Relaxed surfaces of Ba3LiNb4RuO15 (Pmc21)

Miller indices refer to the conventional cell with roughly a = 4.0 Å, b = 12.7 Å, c = 12.7 Å. A slab's termination, or an adsorbate's site, needn't be the most stable one. Unless it was free, the lattice is the bulk crystal's, which may come from another functional.

A (010) slab (6 Ba, 2 Li, 8 Nb, 30 O and 2 Ru atoms, net moment 3.9 μB), relaxed in r2SCAN with the first 18 atoms held:
48
Lattice="3.9885 0 0 0 12.6311 0 0 0 27.9966" pbc="T T F"
O 0 2.739 11.752
Ru 1.994 2.663 11.819
O 1.994 10.915 11.889
Ba 0 0.118 12.703
O 0 6.279 12.663
O 1.994 8.334 12.659
O 1.994 4.412 12.773
Nb 1.994 6.31 12.796
O 1.994 1.856 13.696
Nb 1.994 9.917 13.702
O 0 10.113 13.74
O 1.994 11.85 14.51
O 1.994 6.236 14.739
Ba 0 3.99 14.801
Nb 1.994 0.946 15.405
O 0 1.065 15.414
O 1.994 9.122 15.472
O 1.994 2.806 16.377
O 1.994 5.566 7.665
Li 0 11.608 7.928
O 1.994 12.364 8.183
Ba 0 1.829 9.154
Nb 1.994 5.199 9.352
O 1.994 9.77 9.4
O 0 5.136 9.686
O 1.994 3.309 9.828
Nb 1.994 11.538 9.933
O 0 11.68 9.929
Ba 0 8.519 10.667
O 1.994 0.851 10.844
O 1.994 6.601 10.769
Li 0 4.631 11.505
Nb 1.994 7.23 16.483
O 0 7.403 16.473
Ba 0 10.513 16.745
O 1.994 12.392 17.063
O 1.994 5.562 17.272
O 0 3.813 18.095
O 1.994 8.118 18.245
Nb 1.994 3.628 18.331
O 0 12.626 18.815
Nb 1.994 0.119 18.967
O 1.994 1.968 19.322
Ba 0 6.41 19.267
O 0 9.49 19.409
Ru 1.994 9.666 19.47
O 1.994 4.804 19.744
O 1.994 11.394 20.28

A (111) slab (18 Ba, 6 Li, 24 Nb, 90 O and 6 Ru atoms, net moment 6 μB), relaxed in r2SCAN with the first 52 atoms held:
144
Lattice="13.2458 0 0 -1.201 13.2591 0 0 0 26.7053" pbc="T T F"
O 1.25 0.978 11.518
O 12.044 5.583 11.514
O 8.243 8.592 11.544
O 3.334 10.362 11.578
Nb 9.97 9.504 11.84
Ru -0.721 12.37 11.824
O 3.765 1.986 12.046
O 7.272 5.793 12.062
O 11.616 10.528 12.076
O 2.454 6.946 12.311
O 9.678 0.152 12.361
Ba 11.861 2.398 12.408
Li 4.01 8.444 12.376
Ba 6.564 10.929 12.473
O 6.367 3.143 12.557
O 10.679 7.833 12.574
O 1.02 11.614 12.624
Nb 5.608 1.379 12.835
Nb 8.14 4.235 12.814
O 1.404 3.238 13.075
O 9.787 5.241 13.056
O 5.83 8.124 13.071
O 3.456 12.815 13.067
Li 10.033 12.195 13.238
Nb 11.63 6.182 13.382
Nb 2.747 11.015 13.372
O -0.106 7.317 13.539
O 7.117 0.516 13.59
O 9.118 2.689 13.599
Ba 4.637 5.095 13.585
O 1.785 9.263 13.58
O 9.356 10.154 13.626
O 11.853 12.844 13.643
Ba 2.307 0.722 14.127
Nb 9.048 0.823 14.135
O 12.389 4.555 14.119
Ba 8.33 7.44 14.1
O 4.393 10.289 14.132
Nb 1.825 7.361 14.163
O 4.821 1.943 14.589
O 7.427 4.761 14.605
O 10.857 0.964 14.689
O 1.894 5.507 14.741
O 3.634 7.547 14.703
Ba -0.659 10.173 14.685
O 7.807 12.172 14.694
Nb 0.917 3.784 14.934
Ru 5.302 8.612 14.934
O 0.049 2.069 15.162
O 10.843 6.674 15.158
O 7.042 9.683 15.187
O 2.133 11.453 15.222
O -0.654 9.736 7.301
O 9.832 8.409 7.556
O 5.784 0.477 8.012
O 5.015 9.257 8.118
Nb 11.453 8.536 8.294
O 8.596 4.437 8.359
Li 5.238 7.354 8.433
Ru 0.404 10.615 8.605
O 4.074 5.818 8.709
O 12.023 6.826 8.82
Ba 7.665 9.756 8.811
O 10.166 12.184 8.81
Ba 0.04 1.039 8.971
O 2.252 10.52 8.96
O 7.858 1.949 9.181
O 11.21 4.189 9.201
Nb 9.355 3.106 9.31
Nb 6.854 0.224 9.359
O 7.392 12.537 9.377
O 10.58 1.521 9.519
O 2.517 2.01 9.492
O 6.928 7.051 9.509
Nb 4.111 9.871 9.576
Ba 5.934 4.229 9.742
O 1.181 6.058 9.775
O 4.848 11.671 9.76
Nb 12.754 5.099 9.884
O -0.195 11.852 9.911
O 3.143 8.15 9.969
O 10.763 9.113 9.976
Li 11.213 11.07 9.974
Ba 9.419 6.39 10.095
Nb 3.141 6.235 10.215
Nb 9.186 12.895 10.163
Ba 2.393 12.907 10.347
O 0.337 3.47 10.353
O 5.654 9.218 10.668
O 5.98 0.886 10.944
O 9.065 11.041 10.95
O 8.931 3.742 11.007
O 3.141 4.408 11.007
Ba 0.79 8.785 11.146
O 10.857 13.229 11.131
Nb 2.228 2.711 11.165
O 4.859 6.339 11.214
Ru 6.457 7.501 11.292
Ru 12.548 0.159 15.489
Li 2.955 9.388 15.514
Nb 8.655 10.675 15.531
O 6.096 6.978 15.6
O 2.486 3.048 15.706
O 10.487 11.597 15.657
Ba 10.11 4.178 15.866
O 8.368 1.042 16.037
O 1.266 8.28 15.983
O 9.749 8.995 16.01
Ba 5.146 12.616 15.994
O 5.098 4.334 16.225
O -0.164 12.513 16.251
Nb 4.398 2.545 16.602
Nb 6.791 5.471 16.669
Li 10.392 0.891 16.833
O 0.202 4.398 16.777
O 8.558 6.546 16.803
O 4.715 9.344 16.786
O 3.314 0.549 16.863
Nb 1.576 11.981 16.948
O 5.951 1.728 17.16
Nb 10.286 7.569 17.153
O 12.153 0.455 17.3
O 12.145 8.49 17.428
O 8.352 10.953 17.35
O 7.626 3.98 17.49
Ba 3.412 5.763 17.64
Nb 8.056 2.057 17.736
O 9.87 2.419 17.715
Nb 0.841 8.694 17.741
Ba 0.99 2.033 17.928
O 11.081 5.818 17.945
Ru 3.339 9.898 17.892
Ba 7.082 8.678 17.981
O 0.449 10.617 18.021
O 3.488 3.162 18.087
O 5.942 6.228 18.107
Ba 10.876 11.035 18.123
O 3.22 11.741 18.096
Nb -0.391 5.332 18.281
O 0.799 6.785 18.492
O 9.639 8.395 18.619
O 2.459 8.615 18.898
O 7.835 1.051 19.136
O -0.088 4.066 19.481
